Relaxed crystal structures

LuMoB4 (Cmmm), relaxed in r2SCAN:
{"group": "Cmmm", "cell": {"a": 7.33, "b": 9.385, "c": 3.572}, "sites": [["Lu", "4i", 0, 0.2007, 0], ["Mo", "4g", 0.3312, 0, 0], ["B", "4h", 0.1224, 0, 0.5], ["B", "4j", 0, 0.4067, 0.5], ["B", "8q", 0.2261, 0.3411, 0.5]]}

NpVB4 (Cmmm), relaxed in r2SCAN:
{"group": "Cmmm", "cell": {"a": 7.329, "b": 9.433, "c": 3.518}, "sites": [["Np", "4i", 0, 0.1994, 0], ["V", "4g", 0.3321, 0, 0], ["B", "4h", 0.126, 0, 0.5], ["B", "4j", 0, 0.408, 0.5], ["B", "8q", 0.225, 0.3437, 0.5]]}

NpMnB4 (Cmmm), relaxed in r2SCAN:
{"group": "Cmmm", "cell": {"a": 7.245, "b": 9.305, "c": 3.476}, "sites": [["Np", "4i", 0, 0.1992, 0], ["Mn", "4g", 0.3246, 0, 0], ["B", "4h", 0.1259, 0, 0.5], ["B", "4j", 0, 0.4091, 0.5], ["B", "8q", 0.223, 0.3434, 0.5]]}

NpTcB4 (Cmmm), relaxed in r2SCAN:
{"group": "Cmmm", "cell": {"a": 7.325, "b": 9.398, "c": 3.624}, "sites": [["Np", "4i", 0, 0.199, 0], ["Tc", "4g", 0.3197, 0, 0], ["B", "4h", 0.1236, 0, 0.5], ["B", "4j", 0, 0.4085, 0.5], ["B", "8q", 0.2231, 0.3425, 0.5]]}

NpVB4 (Cmmm), no spin, relaxed in r2SCAN:
{"group": "Cmmm", "cell": {"a": 7.229, "b": 9.269, "c": 3.473}, "sites": [["Np", "4i", 0, 0.1978, 0], ["V", "4g", 0.3285, 0, 0], ["B", "4h", 0.1209, 0, 0.5], ["B", "4j", 0, 0.4059, 0.5], ["B", "8q", 0.2264, 0.3417, 0.5]]}

NpVB4 (P6/mmm), relaxed in r2SCAN:
{"group": "P6/mmm", "cell": {"a": 3.041, "c": 7.099}, "sites": [["Np", "1a", 0, 0, 0], ["V", "1b", 0, 0, 0.5], ["B", "4h", "1/3", "2/3", 0.2874]]}
